Relaxed point defects in Be4NiPd3 (P4/mmm)

Each is one defect in a periodic cell, named by the atoms that it adds and removes. Nearby atoms may have rearranged, and its site needn't be the most stable one. Unless it was free, the lattice is the bulk crystal's, which may come from another functional.

One Ni vacancy (Be48Ni11Pd36), relaxed in r2SCAN:
95
Lattice="5.5526 -8.3289 0 5.5526 8.3289 0 8.3289 2.7763 10.924" pbc="T T T"
Ni 6.94 -4.077 -0.001
Ni 1.388 -1.475 0.001
Ni 6.94 -1.364 0.001
Ni 4.105 -1.34 0.008
Ni 9.776 -1.345 -0.001
Ni 4.224 1.392 0.002
Ni 6.941 1.388 0
Ni 4.105 4.121 0.001
Be 5.627 -5.628 1.131
Be 2.703 0.073 1.136
Be 11.18 0.071 1.134
Be 2.7 2.703 1.133
Be 5.527 -2.741 1.158
Be 8.352 -2.741 1.159
Be 5.547 -0.001 1.171
Be 8.333 -0.003 1.169
Be 5.55 2.779 1.17
Be 8.334 2.777 1.167
Be 5.53 5.516 1.158
Be 8.354 5.516 1.157
Pd 6.942 -4.166 2.619
Pd 9.708 -4.168 2.637
Pd 4.156 -1.383 2.64
Pd 6.941 -1.385 2.639
Pd 9.726 -1.386 2.637
Pd 4.158 1.39 2.632
Pd 6.941 1.389 2.644
Pd 9.723 1.386 2.628
Pd 6.941 4.162 2.637
Pd 9.727 4.16 2.618
Pd 6.941 6.942 2.622
Pd 12.493 1.388 2.665
Be 8.318 -5.555 4.039
Be 8.327 -2.775 4.028
Be 11.106 -2.777 4.028
Be 5.545 0.004 4.035
Be 8.337 0.002 4.034
Be 11.113 0.001 4.039
Be 5.547 2.773 4.034
Be 8.339 2.773 4.027
Be 11.113 2.774 4.032
Be 8.331 5.552 4.023
Be 11.104 5.554 4.023
Be 8.32 8.332 4.04
Pd 9.719 4.164 5.427
Pd 9.716 -4.165 5.459
Pd 6.94 -1.388 5.462
Pd 9.718 -1.388 5.462
Pd 12.494 -1.389 5.459
Pd 6.942 1.388 5.465
Pd 9.72 1.387 5.464
Pd 12.492 1.388 5.497
Pd 15.267 1.389 5.465
Pd 6.944 4.164 5.459
Pd 12.491 4.165 5.46
Pd 9.716 6.942 5.465
Be 11.111 -5.549 6.89
Be 8.321 -2.778 6.89
Be 11.113 -2.78 6.889
Be 8.33 -0.001 6.896
Be 11.107 -0.002 6.901
Be 13.879 0 6.901
Be 8.34 2.778 6.885
Be 11.097 2.779 6.892
Be 13.872 2.78 6.897
Be 8.338 5.55 6.884
Be 11.097 5.552 6.885
Be 11.104 8.33 6.896
Pd 12.499 -4.166 8.292
Pd 9.717 -1.391 8.285
Pd 12.502 -1.393 8.284
Pd 6.949 1.392 8.287
Pd 9.716 1.389 8.305
Pd 12.483 1.393 8.306
Pd 15.27 1.391 8.287
Pd 9.717 4.165 8.259
Pd 12.487 4.167 8.296
Pd 15.269 4.164 8.28
Pd 9.717 6.939 8.302
Pd 12.484 6.939 8.287
Be 11.11 -2.775 9.753
Be 13.955 -2.849 9.788
Be 11.131 -0.035 9.766
Be 13.856 0.036 9.767
Be 16.681 0.036 9.766
Be 8.405 2.85 9.791
Be 13.876 2.776 9.757
Be 16.661 2.773 9.754
Be 11.031 2.851 9.793
Be 11.031 5.481 9.79
Be 13.877 5.556 9.755
Be 13.858 8.293 9.765
Ni 12.553 -1.436 10.916
Ni 17.987 4.16 10.922
Ni 15.27 6.916 10.923
